Relaxed structures: R-3m Ti5Al2C3(0001) on Cmcm ZrSi(111)

7 cells of Ti5Al2C3(0001) on 2 of ZrSi(111), with [10-10] along [1-10]; the film is strained by +0.2% and −4.0% in the plane and +1.1% along its normal. The learned potential PET-MAD placed the film on the substrate, for up to three pairs of terminations. DFT then relaxed up to 6 Å on each side of the interface, with the rest of the substrate held and the rest of the film rigid, and the same atoms of each slab alone.

The interface (14 Al, 21 C, 20 Si, 35 Ti and 20 Zr atoms), relaxed in r2SCAN+rVV10:
110
Lattice="5.3108 0 0 -2.6447 10.2856 0 0 0 40.32" pbc="T T F"
Si 0.139 4.822 6.51
Si 1.472 9.965 6.51
Zr 0.047 2.155 6.881
Zr 1.381 7.298 6.881
Si 2.669 1.481 7.275
Si -1.308 6.624 7.275
Zr 2.703 4.222 7.367
Zr -1.274 9.365 7.367
Si 4.043 2.442 9.174
Si 0.065 7.585 9.174
Zr 0.044 4.86 9.326
Zr 1.378 10.003 9.326
Zr 1.331 1.773 9.854
Zr 2.664 6.915 9.854
Si 2.606 4.189 10.049
Si -1.372 9.332 10.049
Si 2.722 0.005 11.719
Si -1.256 5.148 11.719
Zr 4.017 2.414 11.893
Zr 0.039 7.557 11.893
Zr 1.316 4.481 12.43
Zr 2.649 9.624 12.43
Si 1.278 1.747 12.603
Si 2.611 6.89 12.603
Si 2.75 2.706 14.301
Si -1.26 7.867 14.306
Zr 3.983 5.138 14.464
Zr 0.02 10.276 14.5
Zr 0.008 2.041 15.023
Zr 1.293 7.195 15.007
Si 1.304 4.467 15.118
Si 2.634 9.611 15.148
Zr 2.693 2.733 17.011
Si 2.634 5.441 16.977
Zr -1.442 7.856 17.016
Si 1.343 0.301 17.12
Zr -0.067 4.806 17.33
Zr 1.268 9.905 17.38
Si -0.044 2.124 17.839
Si 1.104 7.186 17.802
Ti 2.005 5.136 19.772
Ti 1.93 2.168 19.891
Ti -0.68 3.627 19.926
Ti -0.606 6.585 19.869
Ti -0.656 9.526 19.856
Ti 4.618 0.718 19.968
Ti 2.034 8.1 19.964
C 1.087 0.705 20.991
C 3.713 2.182 21.016
C 1.096 3.663 20.971
C 3.744 5.13 20.959
C 1.131 6.589 20.99
C -1.518 8.062 20.992
C 1.085 9.527 21.037
Ti 2.848 0.709 22.302
Ti 0.206 2.188 22.304
Ti 2.85 3.663 22.276
Ti 0.217 5.124 22.278
Ti 2.88 6.583 22.28
Ti 0.219 8.057 22.294
Ti -2.436 9.527 22.312
C 4.631 0.714 23.595
C 1.972 2.187 23.595
C -0.68 3.656 23.589
C 1.979 5.122 23.585
C -0.671 6.585 23.592
C 1.988 8.055 23.598
C -0.67 9.526 23.598
Ti 1.079 0.713 24.689
Ti 3.736 2.182 24.689
Ti 1.082 3.652 24.689
Ti 3.738 5.121 24.689
Ti 1.085 6.59 24.689
Ti -1.569 8.06 24.689
Ti 1.088 9.529 24.689
Al 2.842 0.715 26.986
Al 0.188 2.184 26.986
Al 2.845 3.653 26.986
Al 0.191 5.123 26.986
Al 2.848 6.592 26.986
Al 0.194 8.061 26.986
Al 2.851 9.531 26.986
Ti 1.084 0.71 29.25
Ti 3.741 2.18 29.25
Ti 1.087 3.649 29.25
Ti 3.744 5.118 29.25
Ti 1.09 6.588 29.25
Ti -1.563 8.057 29.25
Ti 1.094 9.527 29.25
C 4.631 0.708 30.409
C 1.977 2.178 30.409
C -0.677 3.647 30.409
C 1.98 5.117 30.409
C -0.674 6.586 30.409
C 1.983 8.055 30.409
C -0.671 9.525 30.409
Ti 2.866 0.709 31.581
Ti 0.212 2.179 31.581
Ti 2.869 3.648 31.581
Ti 0.215 5.117 31.581
Ti 2.872 6.587 31.581
Ti 0.218 8.056 31.581
Ti -2.436 9.526 31.581
Al 1.127 0.707 33.831
Al 3.784 2.177 33.831
Al 1.13 3.646 33.831
Al 3.787 5.115 33.831
Al 1.134 6.585 33.831
Al -1.52 8.054 33.831
Al 1.137 9.524 33.831

The strained slab of R-3m Ti5Al2C3(0001) alone (14 Al, 21 C and 35 Ti atoms), relaxed in r2SCAN+rVV10:
70
Lattice="5.3108 0 0 -2.6447 10.2856 0 0 0 28" pbc="T T F"
Ti 4.633 0.667 7.062
Ti 1.979 2.136 7.062
Ti -0.675 3.605 7.062
Ti 1.982 5.075 7.062
Ti -0.672 6.544 7.062
Ti 1.985 8.014 7.062
Ti -0.669 9.483 7.062
C 1.079 0.667 8.123
C 3.736 2.137 8.123
C 1.082 3.606 8.123
C 3.739 5.075 8.123
C 1.085 6.545 8.123
C -1.569 8.014 8.123
C 1.088 9.483 8.123
Ti 2.849 0.667 9.449
Ti 0.195 2.137 9.449
Ti 2.852 3.606 9.449
Ti 0.198 5.076 9.449
Ti 2.855 6.545 9.449
Ti 0.201 8.014 9.449
Ti 2.858 9.484 9.449
C 4.619 0.668 10.741
C 1.965 2.137 10.741
C -0.689 3.606 10.741
C 1.968 5.076 10.741
C -0.686 6.545 10.741
C 1.971 8.015 10.741
C -0.683 9.484 10.741
Ti 1.065 0.668 11.835
Ti 3.723 2.138 11.835
Ti 1.069 3.607 11.835
Ti 3.726 5.077 11.835
Ti 1.072 6.546 11.835
Ti -1.582 8.015 11.835
Ti 1.075 9.485 11.835
Al 2.829 0.67 14.133
Al 0.175 2.139 14.133
Al 2.832 3.609 14.133
Al 0.178 5.078 14.133
Al 2.835 6.548 14.133
Al 0.181 8.017 14.133
Al 2.838 9.486 14.133
Ti 1.071 0.666 16.396
Ti 3.728 2.135 16.396
Ti 1.075 3.605 16.396
Ti 3.731 5.074 16.396
Ti 1.077 6.543 16.396
Ti -1.576 8.013 16.396
Ti 1.081 9.482 16.396
C 4.618 0.664 17.555
C 1.964 2.133 17.555
C -0.69 3.603 17.555
C 1.967 5.072 17.555
C -0.687 6.541 17.555
C 1.97 8.011 17.555
C -0.684 9.48 17.555
Ti 2.853 0.665 18.728
Ti 0.199 2.134 18.728
Ti 2.856 3.604 18.728
Ti 0.202 5.073 18.728
Ti 2.859 6.542 18.728
Ti 0.205 8.012 18.728
Ti 2.862 9.481 18.728
Al 1.114 0.663 20.977
Al 3.771 2.132 20.977
Al 1.117 3.602 20.977
Al 3.774 5.071 20.977
Al 1.121 6.54 20.977
Al -1.533 8.01 20.977
Al 1.124 9.479 20.977

The interface (14 Al, 21 C, 20 Si, 35 Ti and 20 Zr atoms), relaxed in r2SCAN+rVV10:
110
Lattice="5.3108 0 0 -2.6447 10.2856 0 0 0 40.32" pbc="T T F"
Si 0.139 4.822 6.558
Si 1.472 9.965 6.558
Zr 0.047 2.155 6.929
Zr 1.381 7.298 6.929
Si 2.669 1.481 7.323
Si -1.308 6.624 7.323
Zr 2.703 4.222 7.416
Zr -1.274 9.365 7.416
Si 4.043 2.442 9.222
Si 0.065 7.585 9.222
Zr 0.044 4.86 9.374
Zr 1.378 10.003 9.374
Zr 1.331 1.773 9.903
Zr 2.664 6.915 9.903
Si 2.606 4.189 10.097
Si -1.372 9.332 10.097
Si 2.722 0.005 11.767
Si -1.256 5.148 11.767
Zr 4.017 2.414 11.941
Zr 0.039 7.557 11.941
Zr 1.316 4.481 12.478
Zr 2.649 9.624 12.478
Si 1.278 1.747 12.652
Si 2.611 6.89 12.652
Si -1.256 7.866 14.334
Si 2.72 2.728 14.358
Zr 2.652 0.005 14.536
Zr -1.309 5.132 14.516
Zr 1.309 7.196 15.048
Zr -0.016 2.078 15.058
Si 1.302 4.479 15.208
Si 2.606 9.628 15.173
Si 1.32 0.306 16.982
Si 2.686 5.455 17.005
Zr -1.39 7.897 17.026
Zr 2.655 2.74 17.13
Zr -0.01 4.791 17.505
Zr 1.241 9.909 17.463
Si -0.095 2.054 17.844
Si 1.188 7.213 17.822
Al -1.118 9.552 19.602
Al 3.649 1.248 19.795
Al 1.279 2.883 19.796
Al 3.811 4.06 19.815
Al -1.214 6.784 19.789
Al 1.399 5.66 19.915
Al 1.534 8.531 19.93
Ti 0.387 1.165 22.033
Ti 3.031 2.644 22.09
Ti 0.371 4.13 22.086
Ti 3.051 5.572 22.098
Ti 0.42 7.066 22.121
Ti 3.103 8.502 22.106
Ti 0.396 9.983 22.079
C 2.137 1.165 23.171
C -0.504 2.633 23.169
C 2.14 4.111 23.192
C -0.497 5.584 23.202
C 2.176 7.053 23.202
C -0.477 8.526 23.211
C 2.169 9.991 23.162
Ti 3.922 1.171 24.475
Ti 1.261 2.637 24.476
Ti 3.923 4.107 24.487
Ti 1.27 5.58 24.491
Ti -1.377 7.048 24.494
Ti 1.284 8.527 24.49
Ti -1.381 9.994 24.479
C 0.381 1.173 25.781
C 3.038 2.642 25.781
C 0.384 4.112 25.781
C 3.041 5.581 25.781
C 0.387 7.051 25.781
C 3.044 8.52 25.781
C 0.39 9.989 25.781
Ti 2.142 1.174 26.885
Ti -0.512 2.643 26.885
Ti 2.145 4.112 26.885
Ti -0.509 5.582 26.885
Ti 2.148 7.051 26.885
Ti -0.506 8.521 26.885
Ti 2.151 9.99 26.885
Al 3.905 1.175 29.183
Al 1.251 2.645 29.183
Al 3.908 4.114 29.183
Al 1.254 5.583 29.183
Al -1.4 7.053 29.183
Al 1.257 8.522 29.183
Al -1.396 9.992 29.183
Ti 2.148 1.17 31.453
Ti -0.506 2.639 31.453
Ti 2.151 4.109 31.453
Ti -0.503 5.578 31.453
Ti 2.154 7.048 31.453
Ti -0.5 8.517 31.453
Ti 2.157 9.986 31.453
C 0.385 1.168 32.612
C 3.042 2.638 32.612
C 0.388 4.107 32.612
C 3.045 5.576 32.612
C 0.391 7.046 32.612
C 3.048 8.515 32.612
C 0.394 9.984 32.612
Ti 3.929 1.168 33.786
Ti 1.275 2.638 33.786
Ti 3.932 4.107 33.786
Ti 1.278 5.576 33.786
Ti -1.376 7.046 33.786
Ti 1.281 8.515 33.786
Ti -1.373 9.985 33.786

The strained slab of R-3m Ti5Al2C3(0001) alone (14 Al, 21 C and 35 Ti atoms), relaxed in r2SCAN+rVV10:
70
Lattice="5.3108 0 0 -2.6447 10.2856 0 0 0 28" pbc="T T F"
Al 3.938 1.157 7.021
Al 1.285 2.626 7.021
Al 3.942 4.095 7.021
Al 1.288 5.565 7.021
Al -1.366 7.034 7.021
Al 1.291 8.504 7.021
Al -1.363 9.973 7.022
Ti 0.379 1.157 9.284
Ti 3.036 2.626 9.284
Ti 0.382 4.096 9.284
Ti 3.039 5.565 9.284
Ti 0.385 7.034 9.284
Ti 3.042 8.504 9.284
Ti 0.388 9.973 9.284
C 2.14 1.158 10.39
C -0.514 2.627 10.39
C 2.143 4.096 10.39
C -0.51 5.566 10.39
C 2.146 7.035 10.39
C -0.508 8.505 10.39
C 2.149 9.974 10.39
Ti 3.908 1.158 11.681
Ti 1.254 2.627 11.681
Ti 3.911 4.096 11.681
Ti 1.257 5.566 11.681
Ti -1.397 7.035 11.681
Ti 1.26 8.505 11.681
Ti -1.394 9.974 11.681
C 0.366 1.159 12.979
C 3.023 2.628 12.979
C 0.369 4.097 12.979
C 3.026 5.567 12.979
C 0.372 7.036 12.979
C 3.029 8.505 12.979
C 0.375 9.975 12.979
Ti 2.127 1.159 14.084
Ti -0.527 2.628 14.084
Ti 2.13 4.098 14.084
Ti -0.524 5.567 14.084
Ti 2.133 7.037 14.084
Ti -0.521 8.506 14.084
Ti 2.136 9.975 14.084
Al 3.89 1.161 16.381
Al 1.236 2.63 16.381
Al 3.893 4.099 16.381
Al 1.239 5.569 16.381
Al -1.415 7.038 16.381
Al 1.242 8.508 16.381
Al -1.411 9.977 16.381
Ti 2.133 1.155 18.651
Ti -0.521 2.625 18.651
Ti 2.136 4.094 18.651
Ti -0.518 5.564 18.651
Ti 2.139 7.033 18.651
Ti -0.515 8.502 18.651
Ti 2.142 9.972 18.651
C 0.37 1.154 19.811
C 3.027 2.623 19.811
C 0.373 4.092 19.811
C 3.03 5.562 19.811
C 0.376 7.031 19.811
C 3.033 8.501 19.811
C 0.379 9.97 19.811
Ti 3.914 1.154 20.985
Ti 1.26 2.623 20.985
Ti 3.917 4.093 20.985
Ti 1.263 5.562 20.985
Ti -1.391 7.031 20.985
Ti 1.266 8.501 20.985
Ti -1.388 9.97 20.985

The interface (14 Al, 21 C, 20 Si, 35 Ti and 20 Zr atoms), relaxed in r2SCAN+rVV10:
110
Lattice="5.3108 0 0 -2.6447 10.2856 0 0 0 40.32" pbc="T T F"
Si 0.139 4.822 6.57
Si 1.472 9.965 6.57
Zr 0.047 2.155 6.942
Zr 1.381 7.298 6.942
Si 2.669 1.481 7.336
Si -1.308 6.624 7.336
Zr 2.703 4.222 7.428
Zr -1.274 9.365 7.428
Si 4.043 2.442 9.234
Si 0.065 7.585 9.234
Zr 0.044 4.86 9.387
Zr 1.378 10.003 9.387
Zr 1.331 1.773 9.915
Zr 2.664 6.915 9.915
Si 2.606 4.189 10.11
Si -1.372 9.332 10.11
Si 2.722 0.005 11.78
Si -1.256 5.148 11.78
Zr 4.017 2.414 11.954
Zr 0.039 7.557 11.954
Zr 1.316 4.481 12.49
Zr 2.649 9.624 12.49
Si 1.278 1.747 12.664
Si 2.611 6.89 12.664
Si 2.722 2.724 14.348
Si -1.256 7.871 14.369
Zr 3.986 5.148 14.55
Zr 0.027 10.276 14.529
Zr -0.022 2.055 15.062
Zr 1.318 7.223 15.072
Si 1.276 4.487 15.186
Si 2.637 9.622 15.222
Si 1.358 0.313 17.015
Zr 2.588 2.756 17.044
Si 2.653 5.449 16.997
Zr -1.317 7.884 17.141
Zr -0.095 4.769 17.471
Zr 1.33 9.935 17.52
Si -0.144 2.071 17.837
Si 1.243 7.197 17.86
Al 2.896 4.393 19.608
Al 2.782 1.623 19.798
Al -0.327 6.39 19.802
Al 2.623 8.036 19.801
Al -0.153 9.201 19.824
Al 0.089 0.516 19.922
Al 0.253 3.398 19.931
Ti 1.734 6.306 22.015
Ti 1.732 0.43 22.096
Ti 4.416 1.922 22.128
Ti 1.796 3.355 22.106
Ti -0.915 4.837 22.069
Ti -0.936 7.791 22.081
Ti 1.715 9.279 22.078
C 0.859 4.846 23.215
C 3.492 6.308 23.22
C 0.846 7.775 23.217
C 3.501 0.439 23.27
C 0.865 1.909 23.273
C 3.526 3.384 23.277
C -1.819 9.254 23.253
Ti -0.046 0.435 24.421
Ti 2.621 1.903 24.425
Ti -0.023 3.39 24.412
Ti 2.61 4.856 24.395
Ti -0.041 6.309 24.381
Ti 2.603 7.774 24.387
Ti -0.042 9.243 24.407
Al 1.691 0.435 26.69
Al 4.347 1.904 26.69
Al 1.694 3.374 26.69
Al -0.96 4.843 26.69
Al 1.697 6.312 26.69
Al -0.957 7.782 26.69
Al 1.7 9.251 26.69
Ti -0.069 0.435 28.987
Ti 2.588 1.905 28.987
Ti -0.066 3.374 28.987
Ti 2.591 4.843 28.987
Ti -0.063 6.313 28.987
Ti 2.594 7.782 28.987
Ti -0.06 9.252 28.987
C 3.48 0.435 30.087
C 0.826 1.905 30.087
C 3.483 3.374 30.087
C 0.829 4.844 30.087
C 3.486 6.313 30.087
C 0.832 7.782 30.087
C -1.822 9.252 30.087
Ti 1.714 0.436 31.382
Ti 4.371 1.905 31.382
Ti 1.717 3.374 31.382
Ti -0.937 4.844 31.382
Ti 1.72 6.313 31.382
Ti -0.934 7.782 31.382
Ti 1.723 9.252 31.382
C -0.051 0.437 32.71
C 2.606 1.906 32.71
C -0.047 3.375 32.71
C 2.609 4.845 32.71
C -0.044 6.314 32.71
C 2.612 7.784 32.71
C -0.041 9.253 32.71
Ti 3.503 0.436 33.801
Ti 0.849 1.906 33.801
Ti 3.506 3.375 33.801
Ti 0.852 4.845 33.801
Ti 3.509 6.314 33.801
Ti 0.855 7.783 33.801
Ti -1.798 9.253 33.801

The strained slab of R-3m Ti5Al2C3(0001) alone (14 Al, 21 C and 35 Ti atoms), relaxed in r2SCAN+rVV10:
70
Lattice="5.3108 0 0 -2.6447 10.2856 0 0 0 28" pbc="T T F"
Al -0.006 0.428 7.01
Al 2.651 1.898 7.01
Al -0.003 3.368 7.01
Al 2.654 4.837 7.011
Al 0 6.306 7.01
Al 2.657 7.776 7.01
Al 0.003 9.245 7.01
Ti 1.745 0.431 9.257
Ti 4.402 1.901 9.257
Ti 1.748 3.37 9.257
Ti -0.906 4.839 9.257
Ti 1.751 6.309 9.257
Ti -0.903 7.778 9.257
Ti 1.754 9.248 9.257
C 3.511 0.431 10.43
C 0.858 1.9 10.43
C 3.515 3.369 10.43
C 0.861 4.839 10.43
C 3.518 6.308 10.43
C 0.864 7.777 10.43
C -1.79 9.247 10.43
Ti -0.036 0.431 11.582
Ti 2.621 1.9 11.582
Ti -0.033 3.369 11.582
Ti 2.624 4.839 11.581
Ti -0.03 6.308 11.582
Ti 2.627 7.777 11.582
Ti -0.027 9.247 11.582
Al 1.707 0.432 13.867
Al 4.364 1.902 13.867
Al 1.71 3.371 13.867
Al -0.944 4.84 13.867
Al 1.713 6.31 13.867
Al -0.941 7.779 13.867
Al 1.716 9.248 13.867
Ti -0.052 0.433 16.164
Ti 2.605 1.902 16.164
Ti -0.049 3.372 16.164
Ti 2.608 4.841 16.164
Ti -0.046 6.31 16.164
Ti 2.611 7.78 16.164
Ti -0.043 9.249 16.164
C 3.496 0.433 17.265
C 0.842 1.902 17.265
C 3.499 3.372 17.265
C 0.846 4.841 17.265
C 3.502 6.31 17.265
C 0.849 7.78 17.265
C -1.805 9.249 17.265
Ti 1.73 0.433 18.56
Ti 4.387 1.902 18.56
Ti 1.734 3.372 18.56
Ti -0.92 4.841 18.56
Ti 1.737 6.311 18.56
Ti -0.917 7.78 18.56
Ti 1.74 9.249 18.56
C -0.034 0.434 19.887
C 2.623 1.903 19.887
C -0.031 3.373 19.887
C 2.626 4.842 19.887
C -0.028 6.312 19.887
C 2.629 7.781 19.887
C -0.025 9.25 19.887
Ti 3.52 0.434 20.978
Ti 0.866 1.903 20.978
Ti 3.523 3.373 20.978
Ti 0.869 4.842 20.978
Ti 3.526 6.311 20.978
Ti 0.872 7.781 20.978
Ti -1.782 9.25 20.978
